Relaxed crystal structures

PdSn4 (Ccce), relaxed in PBE:
{"group": "Ccce", "origin": 2, "cell": {"a": 6.539, "b": 11.708, "c": 6.509}, "sites": [["Pd", "4a", 0, 0.25, 0.25], ["Sn", "16i", 0.1709, 0.1243, 0.5787]]}

LiMgSn (F-43m), relaxed in PBE:
{"group": "F-43m", "cell": {"a": 6.722}, "sites": [["Sn", "4a", 0, 0, 0], ["Mg", "4c", 0.25, 0.25, 0.25], ["Li", "4d", 0.75, 0.75, 0.75]]}

LiMg7Sn4 (P-43m), relaxed in PBE:
{"group": "P-43m", "cell": {"a": 6.79}, "sites": [["Li", "1a", 0, 0, 0], ["Mg", "1b", 0.5, 0.5, 0.5], ["Mg", "3c", 0, 0.5, 0.5], ["Mg", "3d", 0.5, 0, 0], ["Sn", "4e", 0.2481, 0.2481, 0.2481]]}

LiMg5Sn3 (Imm2), relaxed in PBE:
{"group": "Imm2", "cell": {"a": 4.789, "b": 14.379, "c": 6.809}, "sites": [["Sn", "2a", 0, 0, 0.997], ["Sn", "4d", 0, 0.3345, 0], ["Li", "2b", 0, 0.5, 0.2491], ["Mg", "2b", 0, 0.5, 0.7446], ["Mg", "4d", 0, 0.1662, 0.2478], ["Mg", "4d", 0, 0.1654, 0.7511]]}

LiSn (P2/m), relaxed in PBE:
{"group": "P2/m", "cell": {"a": 5.168, "b": 3.229, "c": 7.786, "beta": 105.33}, "sites": [["Sn", "1a", 0, 0, 0], ["Sn", "2m", 0.2457, 0, 0.6608], ["Li", "1e", 0.5, 0.5, 0], ["Li", "2n", 0.2638, 0.5, 0.3282]]}

LiMgSn (P-62m), relaxed in PBE:
{"group": "P-62m", "cell": {"a": 8.137, "c": 3.483}, "sites": [["Sn", "1b", 0, 0, 0.5], ["Sn", "2c", "1/3", "2/3", 0], ["Mg", "3f", 0.292, 0, 0], ["Li", "3g", 0.6281, 0, 0.5]]}

Mg2Sn (P-62m), relaxed in PBE:
{"group": "P-62m", "cell": {"a": 8.453, "c": 3.471}, "sites": [["Sn", "1b", 0, 0, 0.5], ["Sn", "2c", "1/3", "2/3", 0], ["Mg", "3f", 0.295, 0, 0], ["Mg", "3g", 0.6262, 0, 0.5]]}
